Relaxed surfaces of CsCuMo3O10 (Pnma)

Miller indices refer to the conventional cell with roughly a = 8.7 Å, b = 7.6 Å, c = 14.0 Å. A slab's termination, or an adsorbate's site, needn't be the most stable one. Unless it was free, the lattice is the bulk crystal's, which may come from another functional.

A (101) slab with CO added as an adsorbate (1 C, 4 Cs, 4 Cu, 12 Mo and 41 O atoms), relaxed in r2SCAN+U with the first 17 atoms held:
62
Lattice="7.5847 0 0 0 16.5306 0 0 0 23.6429" pbc="T T F"
Cs 5.684 2.001 7.186
O 5.689 5.115 7.298
O 0.246 13.587 7.433
O 3.536 13.59 7.43
O 5.679 7.837 7.745
O 4.038 16.176 8.095
O 7.329 16.174 8.092
Cu 5.675 9.57 8.239
Cs 1.891 11.18 8.408
Mo 5.684 6.268 8.547
O 5.681 11.326 8.652
Cu 1.887 2.357 8.768
O 0.331 3.419 8.782
O 3.451 3.413 8.775
Mo 0.001 14.62 8.757
Mo 3.78 14.621 8.757
O 5.683 14.244 9.107
O 3.911 6.21 9.271
O 7.459 6.219 9.274
O 1.891 14.697 9.271
O 0.146 8.99 9.619
O 3.638 8.986 9.628
O 1.89 0.792 9.721
O 5.685 4.578 10.032
Mo 5.683 12.272 10.148
O 3.902 12.92 10.244
O 7.463 12.917 10.244
Mo 0.007 4.282 10.296
Mo 3.767 4.283 10.286
O 1.892 4.646 10.539
O 5.685 7.392 10.54
Mo 3.82 7.781 10.832
Mo 7.566 7.782 10.82
O 0.103 15.518 10.9
O 3.677 15.521 10.901
Mo 1.89 16.147 11.003
O 1.892 7.476 11.111
O 5.682 11.015 11.344
O 3.931 3.034 11.455
O 7.443 3.028 11.46
O 0.119 5.828 11.846
O 3.665 5.835 11.847
O 5.683 13.7 11.874
O 1.89 14.225 12.029
O 4.178 8.676 12.288
O 7.188 8.674 12.275
Mo 3.793 13.838 12.369
Mo 7.574 13.838 12.37
O 1.89 0.642 12.45
Mo 1.892 5.746 12.57
Cs 5.68 0.793 12.663
Cu 1.887 2.418 12.828
Cu 5.692 9.857 12.916
O 0.259 12.297 13.065
O 3.522 12.297 13.065
O 1.894 4.158 13.331
O 4.061 14.891 13.672
O 7.305 14.892 13.672
O 1.889 6.868 13.85
Cs 1.892 9.941 13.948
C 5.684 10.493 14.577
O 5.677 10.928 15.628

A (101) slab with H2O added as an adsorbate (4 Cs, 4 Cu, 2 H, 12 Mo and 41 O atoms), relaxed in r2SCAN+U with the first 17 atoms held:
63
Lattice="7.5847 0 0 0 16.5306 0 0 0 23.6429" pbc="T T F"
Cs 5.684 2.001 7.186
O 5.689 5.115 7.298
O 0.246 13.587 7.433
O 3.536 13.59 7.43
O 5.679 7.837 7.745
O 4.038 16.176 8.095
O 7.329 16.174 8.092
Cu 5.675 9.57 8.239
Cs 1.891 11.18 8.408
Mo 5.684 6.268 8.547
O 5.681 11.326 8.652
Cu 1.887 2.357 8.768
O 0.331 3.419 8.782
O 3.451 3.413 8.775
Mo 0.001 14.62 8.757
Mo 3.78 14.621 8.757
O 5.683 14.244 9.107
O 3.907 6.204 9.27
O 7.455 6.201 9.267
O 1.892 14.7 9.275
O 1.884 0.797 9.722
O 0.166 9.005 9.671
O 3.616 9.005 9.651
O 5.68 4.566 10.038
Mo 5.686 12.281 10.141
Mo 0.004 4.262 10.307
Mo 3.775 4.256 10.303
O 3.899 12.943 10.267
O 7.47 12.932 10.257
O 5.68 7.391 10.548
O 1.891 4.605 10.55
Mo 3.786 7.747 10.802
Mo 7.55 7.751 10.821
O 0.104 15.515 10.905
O 3.679 15.529 10.904
Mo 1.892 16.153 10.999
O 1.887 7.414 11.106
O 3.932 2.981 11.442
O 7.43 2.988 11.448
O 5.681 11.059 11.357
O 0.114 5.777 11.847
O 3.667 5.769 11.85
O 5.686 13.727 11.888
O 1.893 14.21 12.043
O 4.14 8.589 12.309
O 7.226 8.594 12.333
Mo 3.789 13.859 12.362
Mo 7.566 13.869 12.366
O 1.886 0.626 12.458
Mo 1.893 5.71 12.569
Cs 5.681 0.834 12.693
Cu 5.673 9.63 12.735
Cu 1.874 2.394 12.848
O 0.22 12.326 13.111
O 3.573 12.319 13.117
O 1.883 4.128 13.349
O 4.069 14.935 13.642
O 7.306 14.939 13.654
O 1.894 6.837 13.844
Cs 1.891 9.869 13.956
H 4.938 11.572 14.034
H 6.472 11.562 14.027
O 5.702 11.014 14.288

A (101) slab with H2O added as an adsorbate (4 Cs, 4 Cu, 2 H, 12 Mo and 41 O atoms), relaxed in r2SCAN+U with the first 17 atoms held:
63
Lattice="7.5847 0 0 0 16.5306 0 0 0 23.6429" pbc="T T F"
Cs 5.684 2.001 7.186
O 5.689 5.115 7.298
O 0.246 13.587 7.433
O 3.536 13.59 7.43
O 5.679 7.837 7.745
O 4.038 16.176 8.095
O 7.329 16.174 8.092
Cu 5.675 9.57 8.239
Cs 1.891 11.18 8.408
Mo 5.684 6.268 8.547
O 5.681 11.326 8.652
Cu 1.887 2.357 8.768
O 0.331 3.419 8.782
O 3.451 3.413 8.775
Mo 0.001 14.62 8.757
Mo 3.78 14.621 8.757
O 5.683 14.244 9.107
O 3.909 6.201 9.27
O 7.457 6.204 9.27
O 1.891 14.7 9.276
O 1.891 0.798 9.725
O 0.164 9.007 9.661
O 3.618 9.006 9.665
O 5.682 4.563 10.04
Mo 5.686 12.279 10.142
Mo 0 4.257 10.31
Mo 3.772 4.256 10.303
O 3.898 12.939 10.264
O 7.469 12.934 10.262
O 5.683 7.392 10.548
O 1.89 4.604 10.55
Mo 3.8 7.745 10.811
Mo 7.564 7.75 10.81
O 0.104 15.519 10.904
O 3.679 15.523 10.906
Mo 1.892 16.151 10.999
O 1.888 7.41 11.105
O 3.929 2.981 11.443
O 7.438 2.977 11.445
O 5.687 11.055 11.356
O 0.113 5.768 11.849
O 3.665 5.769 11.85
O 5.684 13.723 11.889
O 1.891 14.208 12.044
O 4.138 8.581 12.324
O 7.227 8.591 12.321
Mo 3.793 13.856 12.359
Mo 7.571 13.864 12.366
O 1.892 0.622 12.46
Mo 1.889 5.707 12.569
Cs 5.68 0.831 12.692
Cu 5.679 9.625 12.732
Cu 1.89 2.39 12.845
O 0.211 12.325 13.12
O 3.563 12.313 13.104
O 1.888 4.123 13.347
O 4.066 14.926 13.647
O 7.302 14.939 13.648
O 1.886 6.832 13.845
Cs 1.896 9.864 13.958
H 4.92 11.575 14.008
H 6.454 11.556 14.04
O 5.674 11.014 14.286

A (101) slab (4 Cs, 4 Cu, 12 Mo and 40 O atoms), relaxed in r2SCAN+U with the first 17 atoms held:
60
Lattice="7.5847 0 0 0 16.5306 0 0 0 23.6429" pbc="T T F"
Cs 5.684 2.001 7.186
O 5.689 5.115 7.298
O 0.246 13.587 7.433
O 3.536 13.59 7.43
O 5.679 7.837 7.745
O 4.038 16.176 8.095
O 7.329 16.174 8.092
Cu 5.675 9.57 8.239
Cs 1.891 11.18 8.408
Mo 5.684 6.268 8.547
O 5.681 11.326 8.652
Cu 1.887 2.357 8.768
O 0.331 3.419 8.782
O 3.451 3.413 8.775
Mo 0.001 14.62 8.757
Mo 3.78 14.621 8.757
O 5.683 14.244 9.107
O 3.908 6.198 9.272
O 7.461 6.204 9.272
O 1.891 14.708 9.265
O 1.891 0.801 9.737
O 0.172 8.994 9.693
O 3.611 8.99 9.691
O 5.684 4.562 10.039
Mo 5.682 12.318 10.122
O 3.895 12.942 10.226
O 7.469 12.939 10.227
Mo 3.78 4.225 10.317
Mo 7.579 4.225 10.325
O 5.684 7.373 10.548
O 1.892 4.561 10.576
Mo 3.793 7.703 10.807
Mo 7.579 7.704 10.804
O 0.103 15.522 10.902
O 3.677 15.523 10.905
Mo 1.89 16.145 11.009
O 1.892 7.365 11.088
O 3.959 2.936 11.431
O 7.412 2.934 11.436
O 5.679 11.132 11.394
O 0.115 5.727 11.853
O 3.669 5.73 11.854
O 5.682 13.756 11.864
O 1.89 14.22 12.022
O 4.125 8.516 12.346
O 7.244 8.512 12.346
Cu 5.687 9.575 12.358
Mo 3.793 13.845 12.373
Mo 7.571 13.843 12.373
O 1.888 0.606 12.479
Mo 1.893 5.663 12.578
Cs 5.681 0.753 12.723
Cu 1.887 2.363 12.888
O 0.243 12.289 13.038
O 3.535 12.291 13.037
O 1.893 4.094 13.382
O 4.037 14.876 13.699
O 7.327 14.876 13.697
O 1.891 6.816 13.827
Cs 1.891 9.931 13.934
